Relaxed structures from a DFT study of rutile TiO2; (001) film strained 50% of the way to the lattice of MoO2

They can include metastable forms, forms that only their symmetry keeps from distorting, and reference structures, such as a clean host or a free molecule. Many lattices were held, and may come from another functional. Learned potentials proposed many of the starting structures, and made any amorphous part.

A crystal, started in the rutile structure (TiO2), loosely relaxed in PBEsol while clamped as a (001) film:
{"group": "Ima2", "cell": {"a": 11.607, "b": 6.674, "c": 6.674}, "sites": [["O", "4a", 0, 0, 0.0521], ["O", "4a", 0, 0, 0.4382], ["O", "4b", 0.25, 0.0005, 0.0526], ["O", "4b", 0.25, 0.5012, 0.9386], ["O", "8c", 0.1244, 0.1924, 0.7478], ["O", "8c", 0.1249, 0.6937, 0.2481], ["Ti", "4a", 0, 0, 0.764], ["Ti", "4b", 0.25, 0.0186, 0.7627], ["Ti", "8c", 0.125, 0.5188, 0.7553]]}

A crystal, started in the rutile structure (TiO2), relaxed in PBEsol while clamped as a (001) film:
{"group": "I-4", "cell": {"a": 6.674, "c": 11.607}, "sites": [["O", "8g", 0.0562, 0.7502, 0.9373], ["O", "8g", 0.0565, 0.75, 0.1877], ["O", "8g", 0.0572, 0.749, 0.437], ["O", "8g", 0.058, 0.7501, 0.6879], ["Ti", "8g", 0.2269, 0.245, 0.1872], ["Ti", "8g", 0.2316, 0.736, 0.5623]]}

A crystal, started in the rutile structure (TiO2), relaxed in r2SCAN+rVV10 while clamped as a (001) film:
{"group": "I-4", "cell": {"a": 6.669, "c": 11.641}, "sites": [["O", "8g", 0.056, 0.7504, 0.9372], ["O", "8g", 0.0562, 0.75, 0.1878], ["O", "8g", 0.0568, 0.749, 0.4373], ["O", "8g", 0.0576, 0.7502, 0.6877], ["Ti", "8g", 0.2287, 0.2448, 0.1873], ["Ti", "8g", 0.2329, 0.7379, 0.5623]]}

A crystal, started in the rutile structure (TiO2), relaxed in LDA while clamped as a (001) film:
{"group": "I-4", "cell": {"a": 6.623, "c": 11.501}, "sites": [["O", "8g", 0.0558, 0.7498, 0.9377], ["O", "8g", 0.0559, 0.7497, 0.4369], ["O", "8g", 0.0561, 0.75, 0.1874], ["O", "8g", 0.0562, 0.75, 0.688], ["Ti", "8g", 0.2323, 0.2463, 0.1873], ["Ti", "8g", 0.2352, 0.7391, 0.5624]]}
